Relaxed structures from a DFT study of these cases:
- a Si dangling bond (backed by two Ge and one Si) with As in place of the Si near the interface of HfO2/SiO2 on Si0.75Ge0.25(001) strained to Si
- a Si dangling bond (backed by two Ge and one Si) near the interface of HfO2/SiO2 on Si0.75Ge0.25(001) strained to Si

They can include metastable forms and reference structures, such as a clean host or a free molecule. Learned potentials proposed many of the starting structures, and made any amorphous part.

A periodic cell (AsGe22H3Hf33O130Si99, charge -2), relaxed in r2SCAN:
288
Lattice="10.8885 0 0 0 10.8885 0 1.0626 -0.3853 38.1647" pbc="T T T"
O 2.832 2.779 0.084
O 8.319 8.125 0.132
As 9.18 3.612 0.228
Si 4.039 3.877 0.242
Si 9.474 9.273 0.221
Si 1.589 1.755 0.347
Si 2.001 7.074 0.306
Si 4.076 9.395 0.301
Si 7.213 6.971 0.425
Si 7.524 1.841 0.533
Si 0.245 8.143 1.51
Ge 2.826 0.063 1.56
Si 8.513 0.059 1.643
Si 5.671 2.792 1.618
Si 3.06 5.521 1.65
Ge 5.591 8.177 1.649
Ge 8.303 5.339 1.735
Ge 10.903 2.759 1.752
Si 4.296 1.381 2.948
Ge 1.528 4.221 2.988
Si 9.81 6.772 2.954
Si 1.516 9.525 2.985
Ge 7.014 9.624 2.985
Si 4.329 6.811 3.128
Si 9.75 1.294 3.188
Si 6.901 4.087 3.155
Ge 2.911 2.734 4.348
Ge 8.395 8.142 4.34
Si 5.604 0.051 4.382
Si 8.334 2.71 4.434
Si 0.192 5.513 4.442
Si 2.906 8.204 4.379
Si 0.255 -0.04 4.467
Si 5.641 5.481 4.519
Si 1.577 1.365 5.811
Si 6.965 1.368 5.766
Si 4.245 4.107 5.78
Si 9.725 4.099 5.785
Si 7.031 6.828 5.833
Si 1.558 6.856 5.763
Si 9.739 9.513 5.767
Si 4.278 9.557 5.777
Ge 8.351 -0.004 7.126
Ge 5.595 2.72 7.14
Si 2.958 0.05 7.164
Si 0.199 2.731 7.151
Ge 2.897 5.481 7.156
Si 8.401 5.477 7.166
Ge 11.06 8.149 7.169
Si 5.649 8.194 7.159
Si 9.733 1.361 8.515
Si 1.531 4.104 8.542
Ge 6.988 4.124 8.536
Si 4.314 6.813 8.537
Ge 1.563 9.57 8.542
Si 4.287 1.369 8.588
Si 9.718 6.794 8.597
Si 7 9.535 8.556
Si 5.684 0.025 9.919
Si 11.027 0.005 9.897
Ge 8.352 2.689 9.932
Si 2.942 2.795 9.889
Si 11.087 5.445 9.936
Si 5.623 5.472 9.932
Ge 2.961 8.165 9.943
Si 8.357 8.183 9.93
Si 1.545 1.394 11.12
Si 4.306 4.114 11.349
Si 9.696 4.108 11.272
Si 1.554 6.797 11.319
Si 6.979 6.827 11.276
Si 9.69 9.547 11.341
Si 4.373 9.553 11.278
Si 6.996 1.332 11.387
Ge 2.952 0.1 12.485
Ge 11.047 2.652 12.53
Si 5.654 2.725 12.74
Si 2.973 5.53 12.689
Ge 8.328 5.467 12.671
Ge 5.675 8.183 12.736
Si 11.088 8.177 12.661
Si 8.334 -0.028 12.782
Ge 1.56 4.063 13.87
Si 1.639 9.591 13.86
Si 4.281 1.323 14.055
Si 9.765 1.31 14.055
Si 6.979 4.095 14.142
Si 9.739 6.838 14.059
Si 4.232 6.903 14.179
Ge 7.035 9.514 14.337
Si 2.638 2.492 15.213
Si 10.911 5.201 15.21
Si 0.543 0.17 15.285
Si 8.707 2.964 15.301
Si 3.255 8.768 15.333
Si 5.84 5.748 15.43
Si 5.047 10.411 15.373
Si 8.254 7.821 15.608
O 1.565 1.369 15.738
O 9.813 4.093 15.798
O 7.062 6.74 15.885
H 0.786 5.812 16.321
O 8.166 2.195 16.647
O 3.068 3.283 16.572
O 11.186 10.245 16.703
H 5.287 -0.045 16.782
O 2.475 8.649 16.817
O 5.13 5.386 16.862
O 8.901 8.054 17.115
Si 1.276 9.36 17.669
Si 2.598 3.361 18.113
O 6.474 3.528 18.077
Si 7.863 2.698 18.151
O 1.073 3.955 18.236
O 10.043 5.894 18.168
Si 5.316 4.639 18.27
Si 9.792 7.485 18.351
O 11.221 8.243 18.373
O 9.23 3.448 18.651
O 2.691 1.888 18.751
O 3.827 4.208 18.786
Si 10.507 4.469 18.806
O 1.957 10.254 18.841
O 7.47 1.47 19.105
O 5.941 5.566 19.449
Si 2.073 0.743 19.691
O 9.012 7.724 19.787
O 0.572 1.267 20.059
O 6.673 10.05 20.13
Si 7.542 0.523 20.399
O 10.726 4.708 20.382
O 9.138 0.231 20.588
O 2.931 0.561 21.044
Si 6.384 5.171 20.96
Si 10.39 1.015 21.216
O 7.828 4.512 21.231
Si 9.199 7.971 21.381
Hf 5.998 8.781 21.463
O 5.282 4.141 21.596
O 6.383 6.639 21.671
O 10.371 8.93 21.747
O 7.092 1.191 21.791
O 3.251 5.736 21.84
Hf 9.715 4.445 21.99
O 4.142 8.21 22.017
O 10.025 2.399 22.057
O 9.321 6.56 22.236
O 7.859 8.55 22.206
O 2.849 3.127 22.331
O 1.547 7.675 22.317
Si 3.892 4.344 22.364
O 11.029 0.26 22.502
Si 3.015 7.171 22.532
O 5.419 10.243 22.726
Hf 3.154 1.026 22.966
O 11.285 4.794 23.308
Hf 0.693 9.219 23.287
O 2.583 9.937 23.44
Hf 7.578 6.624 23.493
Hf 6.601 0.831 23.686
O 4.936 1.946 23.711
O 1.574 1.799 23.895
O 3.846 4.572 24.024
O 6.46 4.998 23.985
Hf 10.428 1.525 24.122
O 8.85 4.855 24.113
O 8.407 1.979 24.16
O 3.348 7.196 24.205
O 5.878 7.605 24.194
Hf 1.843 3.806 24.341
Hf 4.435 9.194 24.291
O 11.455 7.818 24.821
Hf 10.425 6.019 24.894
O 8.725 7.447 24.943
O 10.636 10.589 24.901
O 6.204 10.137 25.058
O 3.707 0.332 25.193
Hf 7.485 3.592 25.174
Hf 5.034 5.921 25.151
O 10.986 3.063 25.423
O 1.375 5.474 25.624
O 6.574 1.668 25.698
Hf 4.515 2.198 25.833
O 2.689 3.014 26.086
O 5.579 4.016 26.112
Hf 2.146 7.312 26.178
O 3.708 8.759 26.191
O 6.69 6.28 26.484
O 3.75 6.021 26.675
O 8.584 9.776 26.683
O 9.789 5.996 26.77
Hf 6.769 -0.242 26.923
Hf 8.288 7.6 26.939
O 1.445 0.772 27.023
O 1.27 9.116 27.03
Hf 10.504 10.411 26.954
O 7.989 3.759 27.063
Hf 3.023 10.477 27.052
O 9.916 1.449 27.198
Hf 0.93 2.709 27.322
O 4.711 0.895 27.5
O 6.509 8.798 27.727
Hf 6.5 4.92 28.049
O 1.929 6.899 28.234
O 9.967 7.955 28.173
O 7.265 1.135 28.353
O 10.377 3.915 28.367
Hf 8.864 2.494 28.533
O 2.221 3.797 28.492
O 4.879 3.719 28.66
Hf 3.381 5.467 28.662
O 8.017 6.175 28.709
Hf 9.949 5.858 28.902
O 5.218 6.405 29.011
O 2.756 9.72 29.028
O 10.609 10.334 29.042
Hf 0.827 8.514 29.137
Hf 5.581 1.889 29.331
O 0.912 1.869 29.518
O 7.287 3.473 29.557
Hf 5.765 8.334 29.55
O 5.401 10.486 29.809
O 3.716 1.508 30.039
O 11.05 6.943 30.275
O 9.264 1.879 30.432
Hf 2.348 2.972 30.362
O 2.886 5.124 30.548
O 7.377 8.217 30.54
Hf 10.887 0.491 30.747
Hf 3.598 10.365 30.672
O 9.529 4.656 30.912
O 4.398 8.477 31.054
O 0.908 9.362 31.052
O 5.842 2.503 31.39
Hf 7.914 3.24 31.548
O 1.942 0.856 31.756
O 1.048 3.683 31.823
Si 10.567 4.495 32.131
Si 7.704 8.408 32.109
O 3.499 3.383 32.227
O 7.061 4.928 32.23
Hf 11.155 7.869 32.305
O 9.873 0.1 32.446
O 2.383 7.214 32.421
O 9.163 7.841 32.371
O 7.457 9.953 32.496
Hf 2.503 5.183 32.621
Si 4.829 2.6 32.67
O 7.796 1.708 32.787
O 11.229 5.813 32.781
O 6.492 7.591 32.92
O 3.2 9.839 32.863
O 4.254 1.116 33.035
Si 8.402 0.254 33.098
Si 2.739 0.479 33.147
O 4.717 5.945 33.1
Hf 4.043 7.953 33.121
O 9.759 3.589 33.242
Si 6.366 5.936 33.25
O 5.432 3.313 34.009
O 11.18 8.725 34.095
O 1.909 0.794 34.458
O 2.433 5.191 34.582
O 8.259 0.078 34.722
O 7.181 5.833 34.66
Si 9.973 3.442 34.912
O 3.404 7.605 34.974
O 11.496 2.885 35.248
O 8.754 2.525 35.405
O 9.637 4.926 35.438
O 9.243 7.473 35.398
O 3.476 2.542 35.481
Si 5.102 2.795 35.542
Si 10.743 8.138 35.529
Si 1.945 1.958 35.602
Si 8.478 6.061 35.63
Si 2.429 6.442 35.607
Si 7.796 1.251 35.739
O 6.179 1.56 35.676
O 11.807 6.971 35.871
O 5.433 3.791 36.79
O 10.805 9.204 36.78
O 1.873 1.238 37.047
O 2.838 5.872 37.072
O 7.856 5.986 37.124
O 8.135 0.811 37.243
H 5.794 9.585 37.259
O 4.022 7.919 37.968

A periodic cell (AsGe22H3Hf33O130Si99, charge -1, net moment 1 μB), relaxed in r2SCAN:
288
Lattice="10.8885 0 0 0 10.8885 0 1.0626 -0.3853 38.1647" pbc="T T T"
O 2.833 2.774 0.081
O 8.322 8.121 0.129
As 9.183 3.611 0.219
Si 4.041 3.87 0.239
Si 9.477 9.268 0.216
Si 1.59 1.75 0.342
Si 2.002 7.068 0.304
Si 4.075 9.389 0.291
Si 7.217 6.965 0.419
Si 7.528 1.838 0.528
Si 0.247 8.139 1.507
Ge 2.828 0.058 1.554
Si 8.515 0.054 1.64
Si 5.674 2.788 1.616
Si 3.063 5.515 1.648
Ge 5.593 8.173 1.64
Ge 10.904 2.757 1.745
Ge 8.307 5.334 1.73
Si 4.297 1.377 2.943
Ge 1.529 4.216 2.983
Si 9.812 6.769 2.951
Si 1.518 9.523 2.98
Ge 7.014 9.619 2.977
Si 4.331 6.808 3.123
Si 9.752 1.293 3.183
Si 6.906 4.084 3.15
Ge 2.913 2.732 4.345
Ge 8.395 8.142 4.336
Si 5.607 0.046 4.379
Si 8.337 2.709 4.434
Si 0.196 5.509 4.44
Si 2.908 8.201 4.376
Si 0.256 -0.042 4.466
Si 5.644 5.477 4.517
Si 1.58 1.364 5.807
Si 6.968 1.365 5.763
Si 4.246 4.104 5.777
Si 9.727 4.097 5.783
Si 7.034 6.827 5.829
Si 1.561 6.854 5.76
Si 9.739 9.512 5.763
Si 4.28 9.553 5.774
Ge 8.353 -0.006 7.127
Ge 5.597 2.717 7.138
Si 2.96 0.046 7.163
Si 0.202 2.73 7.152
Ge 2.9 5.479 7.156
Si 8.403 5.475 7.166
Ge 11.061 8.148 7.166
Si 5.651 8.194 7.16
Si 9.733 1.363 8.516
Si 1.534 4.104 8.543
Ge 6.989 4.122 8.534
Si 4.314 6.814 8.538
Ge 1.563 9.569 8.539
Si 4.287 1.369 8.586
Si 9.719 6.795 8.596
Si 7.002 9.534 8.557
Si 5.685 0.025 9.922
Si 11.029 0.003 9.9
Ge 8.352 2.692 9.934
Si 2.943 2.794 9.891
Si 11.089 5.445 9.938
Si 5.625 5.47 9.934
Ge 2.959 8.167 9.944
Si 8.357 8.182 9.933
Si 1.546 1.395 11.123
Si 4.306 4.113 11.35
Si 9.695 4.109 11.273
Si 1.555 6.8 11.32
Si 6.98 6.827 11.278
Si 9.691 9.545 11.344
Si 4.371 9.556 11.279
Si 6.996 1.335 11.388
Ge 2.953 0.102 12.491
Ge 11.048 2.655 12.533
Si 5.655 2.726 12.745
Si 2.972 5.53 12.693
Ge 8.329 5.47 12.676
Ge 5.675 8.184 12.738
Si 11.089 8.177 12.666
Si 8.333 -0.027 12.786
Ge 1.558 4.066 13.875
Si 1.639 9.592 13.863
Si 4.282 1.325 14.061
Si 9.764 1.314 14.058
Si 6.979 4.097 14.146
Si 9.738 6.842 14.065
Si 4.231 6.905 14.18
Ge 7.031 9.517 14.339
Si 2.636 2.494 15.218
Si 10.91 5.205 15.218
Si 0.542 0.173 15.287
Si 8.706 2.967 15.307
Si 3.253 8.767 15.338
Si 5.839 5.75 15.434
Si 5.047 10.412 15.382
Si 8.249 7.825 15.613
O 1.565 1.37 15.743
O 9.811 4.097 15.803
O 7.059 6.743 15.889
H 0.785 5.815 16.329
O 3.067 3.289 16.574
O 8.164 2.198 16.653
O 11.181 10.244 16.702
H 5.285 -0.045 16.792
O 2.47 8.646 16.818
O 5.126 5.388 16.864
O 8.894 8.062 17.12
Si 1.27 9.359 17.666
Si 2.595 3.37 18.113
O 6.472 3.533 18.084
Si 7.862 2.705 18.155
O 1.07 3.964 18.236
O 10.034 5.901 18.173
Si 5.313 4.644 18.272
Si 9.785 7.492 18.354
O 11.216 8.247 18.378
O 9.228 3.454 18.657
O 2.683 1.896 18.753
O 3.824 4.213 18.791
Si 10.504 4.477 18.804
O 1.953 10.257 18.835
O 7.473 1.477 19.112
O 5.939 5.574 19.45
Si 2.061 0.746 19.68
O 9.008 7.734 19.794
O 0.559 1.266 20.052
O 6.665 10.062 20.144
Si 7.532 0.538 20.41
O 10.728 4.714 20.382
O 9.124 0.239 20.622
O 2.918 0.56 21.036
Si 6.383 5.178 20.959
Si 10.39 1.021 21.221
O 7.828 4.522 21.237
Si 9.196 7.98 21.387
Hf 5.998 8.786 21.467
O 5.282 4.146 21.596
O 6.379 6.647 21.673
O 7.065 1.211 21.796
O 3.249 5.746 21.83
O 10.362 8.942 21.762
Hf 9.716 4.453 21.985
O 4.146 8.219 22.046
O 10.03 2.405 22.067
O 9.321 6.568 22.24
O 7.853 8.557 22.215
O 2.848 3.131 22.328
O 1.547 7.685 22.318
Si 3.887 4.353 22.354
O 11.05 0.271 22.502
Si 3.012 7.174 22.536
O 5.401 10.259 22.734
Hf 3.142 1.023 22.944
O 11.288 4.802 23.309
Hf 0.692 9.224 23.292
Hf 7.578 6.623 23.492
O 2.586 9.944 23.451
Hf 6.58 0.84 23.687
O 4.902 1.943 23.735
O 1.588 1.804 23.899
O 3.84 4.585 24.013
O 6.466 4.995 23.984
Hf 10.433 1.53 24.122
O 8.855 4.854 24.115
O 8.407 1.971 24.166
O 3.345 7.195 24.21
O 5.878 7.602 24.205
Hf 1.843 3.817 24.337
Hf 4.439 9.185 24.288
O 11.458 7.818 24.826
Hf 10.425 6.021 24.896
O 8.725 7.441 24.948
O 10.635 10.592 24.899
Hf 5.037 5.912 25.149
O 6.216 10.139 25.053
O 3.712 0.325 25.218
Hf 7.498 3.594 25.176
O 10.995 3.062 25.422
O 1.376 5.47 25.629
O 6.576 1.664 25.701
Hf 4.533 2.186 25.87
O 2.71 3.003 26.066
O 5.583 4.001 26.098
Hf 2.153 7.307 26.176
O 3.713 8.76 26.192
O 6.696 6.264 26.488
O 3.755 6.012 26.672
O 8.598 9.762 26.683
O 9.787 5.987 26.772
Hf 6.809 -0.251 26.917
Hf 8.295 7.579 26.945
O 1.453 0.765 27.015
O 1.278 9.111 27.032
Hf 10.518 10.409 26.955
O 7.993 3.748 27.068
Hf 3.02 10.464 27.066
O 9.921 1.443 27.197
Hf 0.937 2.705 27.322
O 4.695 0.884 27.511
O 6.494 8.808 27.721
Hf 6.508 4.908 28.057
O 1.942 6.894 28.234
O 9.971 7.939 28.18
O 7.264 1.127 28.35
O 10.386 3.906 28.364
Hf 8.874 2.486 28.541
O 2.236 3.783 28.483
O 4.9 3.675 28.631
Hf 3.381 5.461 28.66
O 8.021 6.166 28.713
Hf 9.953 5.846 28.914
O 5.223 6.387 29.011
O 2.768 9.713 29.032
O 10.616 10.325 29.038
Hf 0.831 8.503 29.142
Hf 5.594 1.874 29.363
O 0.918 1.86 29.51
O 7.298 3.462 29.566
Hf 5.764 8.325 29.554
O 5.408 10.483 29.823
O 3.724 1.501 30.05
O 11.064 6.928 30.274
O 9.274 1.869 30.434
Hf 2.351 2.962 30.364
O 2.896 5.106 30.542
O 7.38 8.21 30.533
Hf 3.604 10.358 30.684
Hf 10.894 0.481 30.75
O 9.537 4.653 30.904
O 4.401 8.468 31.051
O 0.911 9.352 31.05
O 5.848 2.494 31.398
Hf 7.927 3.234 31.561
O 1.944 0.847 31.756
O 1.052 3.676 31.82
Si 10.573 4.491 32.127
Si 7.708 8.396 32.105
O 3.502 3.372 32.228
O 7.064 4.919 32.228
Hf 11.161 7.86 32.311
O 9.878 0.087 32.444
O 2.389 7.204 32.418
O 9.168 7.827 32.361
O 7.464 9.94 32.492
Hf 2.511 5.175 32.625
Si 4.83 2.59 32.676
O 7.802 1.693 32.785
O 11.234 5.806 32.781
O 6.494 7.58 32.913
O 3.2 9.829 32.861
O 4.255 1.104 33.034
Si 8.408 0.239 33.099
O 4.718 5.934 33.099
Hf 4.047 7.943 33.126
Si 2.74 0.469 33.15
O 9.755 3.583 33.23
Si 6.368 5.926 33.249
O 5.436 3.305 34.01
O 11.183 8.719 34.094
O 1.908 0.784 34.459
O 2.434 5.182 34.581
O 8.262 0.066 34.722
O 7.182 5.826 34.657
Si 9.973 3.434 34.904
O 3.405 7.594 34.974
O 11.496 2.879 35.237
O 8.753 2.518 35.394
O 9.639 4.919 35.426
O 9.244 7.467 35.393
O 3.477 2.534 35.476
Si 5.104 2.786 35.543
Si 10.744 8.132 35.528
Si 1.945 1.953 35.599
Si 8.481 6.055 35.625
Si 2.428 6.432 35.608
Si 7.798 1.243 35.734
O 6.181 1.55 35.675
O 11.807 6.964 35.868
O 5.435 3.784 36.788
O 10.807 9.2 36.777
O 1.869 1.237 37.045
O 2.836 5.863 37.072
O 7.861 5.978 37.119
O 8.141 0.809 37.239
H 5.792 9.58 37.249
O 4.022 7.912 37.964

A periodic cell (AsGe22H3Hf33O130Si99), relaxed in r2SCAN:
288
Lattice="10.8885 0 0 0 10.8885 0 1.0626 -0.3853 38.1647" pbc="T T T"
O 2.839 2.774 0.093
O 8.324 8.126 0.141
As 9.19 3.617 0.211
Si 4.046 3.871 0.228
Si 9.482 9.27 0.205
Si 1.592 1.752 0.332
Si 2.005 7.065 0.291
Si 4.078 9.392 0.28
Si 7.22 6.966 0.406
Si 7.532 1.839 0.516
Ge 2.83 0.059 1.545
Si 0.25 8.139 1.498
Si 8.521 0.054 1.632
Si 5.679 2.788 1.609
Si 3.067 5.513 1.639
Ge 5.595 8.174 1.63
Ge 10.907 2.759 1.737
Ge 8.311 5.335 1.72
Si 4.298 1.378 2.934
Si 9.813 6.772 2.942
Ge 1.531 4.216 2.972
Si 1.52 9.523 2.971
Ge 7.015 9.62 2.963
Si 6.911 4.086 3.14
Si 4.332 6.81 3.112
Si 9.753 1.297 3.173
Ge 2.914 2.736 4.337
Ge 8.396 8.149 4.327
Si 5.611 0.044 4.372
Si 8.338 2.712 4.431
Si 0.199 5.508 4.433
Si 2.908 8.202 4.371
Si 0.256 -0.041 4.462
Si 5.646 5.477 4.512
Si 1.584 1.368 5.798
Si 6.97 1.366 5.756
Si 4.245 4.105 5.771
Si 9.73 4.096 5.777
Si 7.037 6.832 5.82
Si 1.563 6.853 5.754
Si 9.736 9.513 5.758
Si 4.283 9.55 5.767
Ge 8.352 -0.005 7.13
Ge 5.599 2.718 7.138
Si 2.961 0.044 7.163
Si 0.204 2.732 7.155
Ge 2.901 5.48 7.159
Si 8.404 5.473 7.167
Ge 11.063 8.148 7.164
Si 5.653 8.196 7.163
Si 9.731 1.367 8.52
Si 1.537 4.103 8.546
Ge 6.989 4.12 8.534
Si 4.311 6.819 8.542
Ge 1.563 9.567 8.537
Si 4.286 1.371 8.585
Si 9.718 6.799 8.596
Si 7.004 9.534 8.561
Si 5.684 0.027 9.932
Si 11.031 0.001 9.909
Ge 8.35 2.697 9.943
Si 2.941 2.792 9.901
Si 11.088 5.446 9.947
Si 5.625 5.467 9.943
Si 8.354 8.181 9.943
Ge 2.955 8.174 9.952
Si 1.546 1.394 11.133
Si 9.693 4.11 11.283
Si 1.555 6.803 11.326
Si 6.978 6.826 11.289
Si 4.365 9.56 11.287
Si 6.995 1.341 11.395
Si 4.302 4.112 11.357
Si 9.689 9.542 11.352
Ge 2.95 0.103 12.51
Ge 11.048 2.656 12.547
Si 2.968 5.53 12.705
Ge 8.325 5.47 12.695
Si 11.089 8.176 12.682
Si 8.329 -0.027 12.799
Si 5.653 2.728 12.763
Ge 5.673 8.187 12.75
Ge 1.555 4.068 13.889
Si 1.638 9.591 13.878
Si 4.28 1.327 14.079
Si 9.76 1.315 14.069
Si 9.736 6.844 14.08
Si 6.976 4.097 14.165
Si 4.228 6.906 14.19
Ge 7.027 9.519 14.352
Si 2.633 2.498 15.236
Si 10.91 5.207 15.237
Si 0.537 0.17 15.304
Si 8.703 2.962 15.327
Si 3.249 8.764 15.358
Si 5.046 10.412 15.404
Si 5.831 5.752 15.454
Si 8.246 7.827 15.631
O 1.561 1.369 15.746
O 9.808 4.097 15.805
O 7.056 6.745 15.89
H 0.789 5.819 16.342
O 3.061 3.296 16.582
O 8.168 2.186 16.665
O 11.178 10.239 16.71
H 5.285 -0.044 16.812
O 2.464 8.643 16.828
O 5.11 5.404 16.876
O 8.892 8.066 17.128
Si 1.265 9.357 17.685
Si 2.589 3.372 18.127
O 6.469 3.543 18.052
Si 7.854 2.708 18.165
O 1.064 3.966 18.237
O 10.027 5.9 18.168
Si 5.31 4.646 18.281
Si 9.78 7.489 18.368
O 11.211 8.243 18.385
O 9.222 3.457 18.657
O 2.679 1.894 18.75
O 3.822 4.212 18.798
Si 10.499 4.479 18.814
O 1.952 10.259 18.841
O 7.447 1.492 19.124
O 5.945 5.57 19.452
Si 2.059 0.749 19.689
O 8.999 7.732 19.798
O 0.557 1.27 20.054
O 6.66 10.066 20.146
Si 7.525 0.542 20.416
O 10.725 4.723 20.386
O 9.12 0.25 20.607
O 2.92 0.561 21.039
Si 6.385 5.182 20.966
Si 10.384 1.025 21.222
O 7.829 4.523 21.237
Si 9.193 7.984 21.392
Hf 5.995 8.793 21.477
O 5.282 4.149 21.596
O 6.382 6.653 21.672
O 7.066 1.21 21.806
O 3.249 5.749 21.827
O 10.365 8.946 21.751
Hf 9.714 4.456 21.994
O 4.145 8.222 22.045
O 10.026 2.41 22.066
O 9.319 6.572 22.243
O 7.854 8.566 22.22
O 2.85 3.132 22.328
O 1.546 7.687 22.315
Si 3.887 4.356 22.354
O 11.039 0.272 22.502
Si 3.01 7.176 22.534
O 5.388 10.27 22.739
Hf 3.144 1.024 22.949
O 11.29 4.806 23.309
Hf 0.69 9.225 23.29
Hf 7.579 6.629 23.497
O 2.582 9.946 23.453
Hf 6.576 0.843 23.696
O 4.899 1.949 23.745
O 1.588 1.805 23.896
O 3.838 4.591 24.012
O 6.468 5 23.982
Hf 10.432 1.531 24.123
O 8.857 4.855 24.114
O 8.405 1.973 24.169
O 3.344 7.198 24.209
O 5.877 7.607 24.204
Hf 1.843 3.819 24.336
Hf 4.435 9.185 24.29
O 11.459 7.819 24.824
Hf 10.427 6.023 24.898
O 10.634 10.593 24.898
O 8.727 7.443 24.951
Hf 5.037 5.914 25.147
O 6.218 10.139 25.054
O 3.713 0.327 25.22
Hf 7.5 3.598 25.177
O 10.997 3.065 25.421
O 1.377 5.471 25.63
O 6.578 1.663 25.707
Hf 4.539 2.189 25.882
O 2.714 3.001 26.061
O 5.584 4.002 26.093
Hf 2.153 7.308 26.173
O 3.713 8.763 26.193
O 6.698 6.262 26.487
O 3.757 6.014 26.67
O 8.6 9.76 26.684
O 9.787 5.985 26.773
Hf 6.816 -0.254 26.919
Hf 8.296 7.577 26.947
O 1.453 0.766 27.013
O 1.278 9.111 27.031
Hf 10.519 10.411 26.954
O 7.993 3.748 27.069
Hf 3.018 10.464 27.067
O 9.922 1.444 27.195
Hf 0.937 2.706 27.32
O 4.689 0.881 27.514
O 6.492 8.808 27.72
Hf 6.509 4.907 28.057
O 1.942 6.893 28.233
O 9.972 7.936 28.182
O 7.264 1.124 28.352
O 10.387 3.904 28.365
Hf 8.875 2.485 28.541
O 2.24 3.78 28.481
O 4.904 3.661 28.618
Hf 3.378 5.462 28.655
O 8.021 6.165 28.714
Hf 9.953 5.845 28.915
O 5.223 6.381 29.011
O 2.769 9.71 29.029
O 10.617 10.325 29.037
Hf 0.832 8.503 29.14
Hf 5.597 1.871 29.367
O 0.92 1.858 29.51
O 7.299 3.46 29.566
Hf 5.766 8.322 29.553
O 5.408 10.477 29.822
O 3.727 1.498 30.056
O 11.065 6.929 30.276
O 9.274 1.868 30.435
Hf 2.354 2.959 30.362
O 2.9 5.103 30.54
O 7.383 8.209 30.532
Hf 10.896 0.48 30.748
Hf 3.603 10.354 30.681
O 9.538 4.653 30.904
O 0.917 9.353 31.048
O 4.402 8.463 31.051
O 5.852 2.49 31.4
Hf 7.929 3.233 31.558
O 1.946 0.848 31.758
O 1.056 3.677 31.818
Si 10.577 4.493 32.124
Si 7.71 8.398 32.103
O 3.505 3.373 32.229
O 7.067 4.918 32.228
Hf 11.162 7.859 32.303
O 9.881 0.086 32.444
O 2.392 7.204 32.418
O 9.169 7.831 32.365
O 7.464 9.942 32.491
Hf 2.514 5.175 32.618
Si 4.832 2.59 32.675
O 7.806 1.697 32.792
O 11.235 5.806 32.782
O 6.496 7.581 32.911
O 3.205 9.829 32.862
O 4.258 1.107 33.045
Si 8.41 0.24 33.095
Si 2.743 0.469 33.149
O 4.72 5.934 33.099
Hf 4.051 7.944 33.121
O 9.761 3.583 33.23
Si 6.37 5.928 33.244
O 5.44 3.306 34.009
O 11.193 8.716 34.092
O 1.912 0.784 34.46
O 2.432 5.179 34.58
O 8.266 0.065 34.721
O 7.185 5.828 34.655
Si 9.977 3.436 34.897
O 3.41 7.593 34.976
O 11.499 2.881 35.243
O 8.761 2.52 35.402
O 9.644 4.919 35.429
O 9.25 7.468 35.398
O 3.481 2.535 35.487
Si 5.108 2.787 35.537
Si 10.752 8.13 35.521
Si 1.948 1.955 35.592
Si 8.486 6.055 35.614
Si 2.431 6.431 35.599
Si 7.803 1.245 35.725
O 6.186 1.554 35.681
O 11.814 6.967 35.882
O 5.439 3.786 36.787
O 10.809 9.203 36.773
O 1.869 1.24 37.044
O 2.843 5.857 37.068
O 7.865 5.977 37.114
O 8.145 0.809 37.235
H 5.796 9.585 37.242
O 4.023 7.914 37.964
